Relaxed point defects in CdAs2 (I4122)

Each is one defect in a periodic cell, named by the atoms that it adds and removes. Nearby atoms may have rearranged, and its site needn't be the most stable one. Unless it was free, the lattice is the bulk crystal's, which may come from another functional.

Ag in place of one Cd atom (AgAs64Cd31, charge -1), relaxed in r2SCAN+rVV10:
96
Lattice="7.9808 -7.9808 -9.3812 -7.9808 -7.9808 -9.3812 7.9808 7.9808 -9.3812" pbc="T T T"
As 8.47 -5.991 -25.213
As 4.465 -9.968 -22.87
As 3.508 -5.988 -22.878
Cd 7.989 -3.985 -22.286
As 5.989 -8.458 -21.694
Cd 3.98 -11.961 -21.113
Cd 3.988 -3.998 -21.112
As 8.458 -5.983 -20.521
As 7.495 -1.991 -20.525
Cd 3.987 -7.989 -19.936
As 1.996 -12.451 -19.358
As 9.978 -4.466 -19.352
As 1.996 -4.472 -19.349
As 5.986 -3.517 -19.349
Cd 7.981 -0.003 -18.75
As 4.469 -9.978 -18.176
As 3.506 -5.989 -18.177
As 4.473 -2 -18.177
As 12.457 -1.993 -18.167
Cd -0.008 -12.004 -17.598
Cd -0.004 -3.97 -17.595
Cd 7.982 -3.992 -17.589
As 5.983 -8.456 -17.007
As 1.988 -7.507 -17.001
As 5.982 -0.479 -16.998
As 14.007 -0.461 -17.049
As 1.951 0.462 -17.048
As 9.978 0.475 -16.994
Cd 3.996 -3.993 -16.415
Cd 11.961 -3.981 -16.418
As -0.48 -9.982 -15.84
As 0.473 -5.984 -15.836
As 8.461 -5.989 -15.834
As -0.495 -1.988 -15.837
As 7.497 -1.997 -15.83
As 8.459 1.995 -15.827
Cd 3.903 -0.027 -15.283
Cd 12.051 0.022 -15.282
Cd 3.978 -7.997 -15.241
As 2.003 -12.448 -14.657
As -1.997 -11.496 -14.657
As 1.993 -4.471 -14.661
As 9.97 -4.465 -14.659
As -2.004 -3.513 -14.653
As 5.988 -3.518 -14.65
Cd -0.004 -7.985 -14.074
Cd 0 -0.001 -14.085
Cd 7.981 -0.002 -14.074
As -3.511 -9.977 -13.486
As 4.472 -9.984 -13.489
As -4.475 -5.979 -13.491
As 3.503 -5.988 -13.488
As 4.467 -1.994 -13.495
As 3.51 1.987 -13.492
Cd 7.957 -4.072 -12.866
Cd -0.016 -4.004 -12.904
Cd 8.001 4.07 -12.864
As -2.001 -8.455 -12.309
As 5.994 -8.471 -12.31
As 1.996 -7.513 -12.308
As 5.982 -0.477 -12.321
As 1.992 0.475 -12.308
As 9.977 0.474 -12.316
Cd 3.99 -3.987 -11.732
Cd 4 3.979 -11.731
As 7.493 -1.998 -11.153
As 0.479 -5.992 -11.142
As 8.448 -6.02 -11.099
As -0.482 -1.998 -11.142
As 8.462 1.996 -11.15
As 7.514 6.024 -11.097
Cd 3.989 0.001 -10.555
Cd -4.021 -7.986 -10.546
Cd 4.008 -7.987 -10.55
As 1.992 -4.468 -9.972
As -1.998 -3.517 -9.967
As 5.981 -3.512 -9.967
As 5.986 4.471 -9.974
Ag 7.971 -7.969 -9.384
Cd 0 -0.001 -9.383
Cd 7.98 -0.002 -9.397
As -4.479 -5.987 -8.79
As 3.503 -5.985 -8.801
As 4.468 -1.995 -8.794
As 3.508 1.997 -8.797
Cd -0.009 -3.995 -8.208
As 5.99 -0.479 -7.625
As 1.997 0.473 -7.621
Cd -3.979 -4.003 -7.036
Cd 3.984 -3.995 -7.036
As -0.484 -1.992 -6.455
Cd 3.997 0.008 -5.859
As 1.991 -4.466 -5.273
As -1.988 -3.519 -5.274
Cd -0.001 -0.001 -4.68
As 1.987 0.486 -2.926

Ge in place of one As atom (As31Cd16Ge, charge +1), relaxed in r2SCAN+rVV10:
48
Lattice="-7.9808 7.9808 0 -7.9808 -7.9808 0 -7.9808 0 9.3812" pbc="T T T"
As -11.451 -2.035 0.645
As -3.51 -1.958 0.596
As -4.476 2.007 0.577
Ge -12.825 2.276 1.012
Cd -7.984 -3.971 1.14
Cd -7.978 4.014 1.205
As -9.969 -0.434 1.741
As -13.951 0.258 1.7
As -1.997 -0.437 1.785
As -5.986 0.5 1.759
Cd -11.94 -4.065 2.369
Cd -11.926 4.216 2.512
As -15.419 1.95 2.849
As -16.438 -1.95 2.95
As -8.457 -1.975 2.898
As -7.496 2.02 2.946
Cd -11.939 0.003 3.539
Cd -4.017 0.005 3.517
As -13.943 -4.452 4.124
As -9.943 -3.513 4.07
As -13.956 3.509 4.125
As -9.923 4.514 4.175
Cd -15.994 0.047 4.719
Cd -8.044 0.021 4.659
As -12.452 -5.991 5.288
As -11.474 -2.022 5.276
As -12.447 1.997 5.28
As -11.477 6.042 5.309
Cd -15.884 -3.909 5.888
Cd -15.989 3.963 5.87
As -13.962 0.486 6.449
As -6.05 0.527 6.414
As -9.968 -0.497 6.454
As -17.985 -0.377 6.515
Cd -11.858 -4.059 7.037
Cd -11.984 3.996 7.029
As -15.552 -5.962 7.62
As -16.456 -1.935 7.609
As -15.473 2.012 7.635
As -16.449 5.968 7.637
Cd -20.275 -0.5 8.085
Cd -11.973 0.014 8.196
As -13.969 -4.455 8.691
As -17.938 -3.504 8.757
As -13.962 3.539 8.809
As -17.957 4.47 8.842
Cd -15.937 0.006 9.38
Cd -8.067 0.036 9.359

Ge in place of one As atom (As63Cd32Ge, charge -1), relaxed in r2SCAN+rVV10:
96
Lattice="7.9808 -7.9808 -9.3812 -7.9808 -7.9808 -9.3812 7.9808 7.9808 -9.3812" pbc="T T T"
As 8.471 -5.975 -25.2
Cd 7.97 -7.953 -23.461
As 4.476 -9.979 -22.861
As 3.517 -5.987 -22.868
Cd 8.028 -3.983 -22.301
As 5.989 -8.451 -21.695
Cd 3.945 -11.947 -21.087
Cd 4.004 -3.989 -21.107
As 8.46 -5.981 -20.52
As 7.516 -2.002 -20.528
Cd 3.988 -8.019 -19.915
As 9.985 -4.467 -19.35
As 1.989 -12.443 -19.347
As 2.007 -4.471 -19.349
As 6.001 -3.522 -19.349
Cd 0.014 -7.994 -18.764
Cd 0.028 -0.006 -18.758
As 3.522 -5.984 -18.179
As 4.475 -1.989 -18.211
As 12.455 -1.999 -18.175
As 4.475 -9.981 -18.14
Cd 0.031 -11.966 -17.594
Cd 0.015 -3.975 -17.587
Cd 7.988 -3.996 -17.586
As 6.002 -8.448 -17.002
As 2.005 -7.5 -17.001
As 5.983 -0.485 -17.003
As 13.971 -0.477 -17.008
As 1.987 0.472 -17.004
As 9.978 0.475 -17.001
Cd 3.991 -3.954 -16.439
As -0.477 -9.972 -15.838
As 0.491 -5.979 -15.834
As 8.461 -5.99 -15.832
As -0.484 -1.993 -15.825
As 7.499 -1.999 -15.832
As 8.467 1.996 -15.829
Cd 3.941 -0.026 -15.265
Cd 4.002 -7.983 -15.244
Cd 11.979 -0.008 -15.245
As 2.03 -12.428 -14.674
As -1.985 -11.498 -14.658
As 2.008 -4.462 -14.661
As 9.974 -4.467 -14.661
As -1.993 -3.519 -14.652
As 5.986 -3.52 -14.654
Cd 0.019 -7.981 -14.082
Cd 7.989 -0.005 -14.073
As -3.499 -9.979 -13.485
As 4.481 -9.974 -13.485
As -4.473 -5.978 -13.485
As 3.517 -5.979 -13.487
As 4.475 -1.993 -13.489
As 3.508 1.991 -13.49
Cd 0.005 -3.987 -12.898
Cd 7.968 -4.02 -12.89
Cd 7.996 3.99 -12.891
As -1.966 -8.47 -12.334
As 5.997 -8.455 -12.311
As 2.005 -7.5 -12.309
As 5.989 -0.471 -12.317
As 1.99 0.477 -12.308
As 9.986 0.473 -12.308
Cd 4 -3.984 -11.723
Cd 4.002 3.977 -11.734
As 0.485 -5.986 -11.14
As 8.471 -5.997 -11.15
As -0.481 -1.989 -11.143
As 7.497 -1.993 -11.149
As 8.471 1.99 -11.137
As 7.503 5.986 -11.138
Cd 4.005 -7.98 -10.553
Cd 3.987 -0.003 -10.559
Cd -3.838 -7.813 -10.534
As 1.998 -4.466 -9.966
As -2 -3.505 -9.965
As 5.99 -3.514 -9.961
As 5.99 4.463 -9.964
Cd -0.014 -7.977 -9.377
Cd 0.008 0.004 -9.385
Ge -4.447 -5.985 -8.799
As 3.51 -5.984 -8.797
As 4.476 -1.992 -8.796
As 3.516 1.997 -8.797
Cd -0.019 -3.997 -8.211
As 5.992 -0.472 -7.623
As 2.003 0.477 -7.619
Cd -3.837 -4.16 -7.06
Cd 4.009 -3.994 -7.037
Cd 3.989 3.991 -7.031
As -0.467 -1.984 -6.447
Cd 3.998 0.012 -5.854
As 2.008 -4.47 -5.279
As -1.97 -3.502 -5.255
Cd 0.048 -0.008 -4.671
As 2.026 0.456 -2.915

Ge in place of one As atom (As63Cd32Ge, atomic moments summing to 0.5 μB), relaxed in r2SCAN+rVV10:
96
Lattice="7.9808 -7.9808 -9.3812 -7.9808 -7.9808 -9.3812 7.9808 7.9808 -9.3812" pbc="T T T"
As 8.448 -5.997 -25.216
Cd 7.966 -7.961 -23.458
As 4.466 -9.982 -22.855
As 3.524 -5.99 -22.866
Cd 8.006 -3.989 -22.297
As 5.989 -8.463 -21.69
Cd 3.948 -11.953 -21.088
Cd 3.995 -3.988 -21.108
As 8.469 -5.983 -20.524
As 7.522 -1.997 -20.528
Cd 3.991 -7.999 -19.935
As 1.966 -12.421 -19.351
As 5.994 -3.508 -19.358
As 2.001 -4.473 -19.344
As 9.985 -4.47 -19.348
Cd 7.978 -0.002 -18.759
As 4.486 -9.993 -18.17
As 3.517 -5.988 -18.177
As 4.488 -1.99 -18.179
As 12.452 -2.003 -18.181
Cd -0.004 -11.973 -17.593
Cd -0.002 -3.987 -17.587
Cd 7.988 -3.987 -17.591
As 5.995 -8.471 -16.994
As 1.997 -7.504 -17.003
As 5.994 -0.478 -16.987
As 13.958 -0.488 -16.999
As 1.962 0.44 -17.002
As 9.979 0.476 -17.006
Cd 3.996 -3.986 -16.415
Cd 11.964 -3.991 -16.42
As -0.474 -9.976 -15.838
As 0.487 -5.985 -15.833
As 8.47 -5.99 -15.829
As -0.489 -1.998 -15.821
As 7.51 -1.999 -15.827
As 8.472 1.992 -15.828
Cd 3.947 -0.023 -15.263
Cd 3.994 -7.991 -15.243
Cd 11.969 -0.011 -15.243
As 2.01 -12.466 -14.674
As -1.99 -11.497 -14.665
As 2 -4.471 -14.654
As 9.975 -4.471 -14.653
As -2.01 -3.515 -14.656
As 5.986 -3.514 -14.658
Cd 0.018 -7.985 -14.084
Cd 7.98 -0.002 -14.068
As -3.497 -9.975 -13.489
As 4.485 -9.985 -13.483
As -4.461 -5.974 -13.484
As 3.523 -5.983 -13.489
As 4.468 -1.994 -13.494
As 3.518 1.982 -13.49
Cd -0.004 -3.993 -12.903
Cd 7.967 -4.012 -12.895
Cd 8.002 3.99 -12.886
As -1.971 -8.47 -12.329
As 5.993 -8.462 -12.306
As 2.002 -7.5 -12.317
As 5.975 -0.479 -12.312
As 1.989 0.476 -12.316
As 9.978 0.476 -12.313
Cd 3.993 -3.986 -11.727
Cd 3.997 3.972 -11.733
As 7.495 -1.991 -11.153
As 0.49 -5.988 -11.142
As 8.446 -5.98 -11.136
As -0.471 -1.991 -11.145
As 8.468 1.991 -11.135
As 7.508 5.987 -11.136
Cd 3.993 -7.985 -10.553
Cd -3.926 -7.943 -10.561
Cd 3.981 -0.004 -10.553
As 2.002 -4.473 -9.965
As -1.989 -3.52 -9.982
As 5.978 -3.507 -9.971
As 5.986 4.463 -9.971
Cd 7.972 -7.981 -9.38
Cd 0.006 -0.004 -9.38
Cd 7.98 -0.007 -9.382
Ge -4.512 -5.987 -8.795
As 3.522 -5.987 -8.798
As 4.472 -1.993 -8.791
As 3.52 1.995 -8.797
Cd -0.003 -3.994 -8.213
As 5.987 -0.478 -7.617
As 2 0.476 -7.622
Cd -3.903 -4.055 -7.029
Cd 3.998 -3.994 -7.04
As -0.459 -1.992 -6.448
Cd 3.993 0.011 -5.857
As 2.007 -4.478 -5.272
As -1.969 -3.507 -5.258
Cd 0.021 -0.005 -4.679
As 2.003 0.492 -2.917

One Cd vacancy (As48Cd23), relaxed in r2SCAN+rVV10:
71
Lattice="7.9808 -7.9808 0 15.9617 0 0 15.9617 -15.9617 14.0717" pbc="T T T"
Cd 7.901 -0.08 0
As 11.474 -5.991 0.605
As 19.505 -5.973 0.57
As 4.494 -1.982 0.595
As 12.422 -2.012 0.597
As 22.374 -8.546 1.068
Cd 15.93 -4.101 1.179
Cd 7.986 -4.005 1.151
As 9.912 -7.533 1.681
As 17.95 -7.478 1.688
As 13.958 -8.451 1.808
Cd 4.007 -3.976 2.344
Cd 11.969 -4.016 2.363
As 23.612 -9.903 2.762
As 15.496 -9.979 2.931
As 8.495 -5.975 2.894
As 16.473 -6.009 2.968
Cd 11.787 -8.045 3.472
Cd 19.47 -8.253 3.664
As 22.052 -11.381 3.946
As 17.971 -12.454 4.123
As 25.982 -12.478 4.117
As 13.979 -11.486 4.105
Cd 7.964 -7.921 4.625
Cd 15.945 -8.007 4.724
As 12.457 -9.974 5.263
As 20.55 -9.996 5.281
As 11.516 -5.991 5.267
As 19.517 -6.012 5.283
Cd 23.953 -11.924 5.812
Cd 15.954 -12.005 5.864
As 21.991 -8.416 6.447
As 9.977 -7.486 6.435
As 13.954 -8.468 6.456
As 17.983 -7.502 6.487
Cd 11.98 -11.963 7.036
Cd 19.925 -11.999 7.036
As 16.456 -13.965 7.637
As 24.422 -13.94 7.585
As 15.474 -9.988 7.615
As 23.508 -9.932 7.625
Cd 19.918 -15.97 8.207
Cd 27.98 -15.951 8.26
As 17.951 -12.426 8.804
As 25.911 -12.406 8.788
As 13.969 -11.485 8.809
As 21.928 -11.373 8.79
Cd 23.917 -15.978 9.348
Cd 16.021 -15.979 9.446
As 19.469 -13.952 9.949
As 20.437 -17.944 9.967
As 27.426 -13.922 9.955
As 28.523 -17.852 10.126
Cd 23.67 -12.453 10.408
Cd 15.898 -12.156 10.6
As 21.944 -16.428 11.141
As 25.914 -15.45 11.104
As 17.968 -15.447 11.177
As 30.001 -16.292 11.31
Cd 27.907 -19.954 11.709
Cd 19.966 -19.936 11.728
As 23.473 -17.965 12.264
As 24.391 -22.011 12.391
As 32.426 -21.954 12.384
Cd 19.938 -15.956 12.92
Cd 27.822 -15.993 12.893
As 31.358 -17.53 13.004
As 25.932 -20.449 13.466
As 33.931 -20.399 13.502
As 29.911 -19.501 13.475
As 21.961 -19.449 13.477
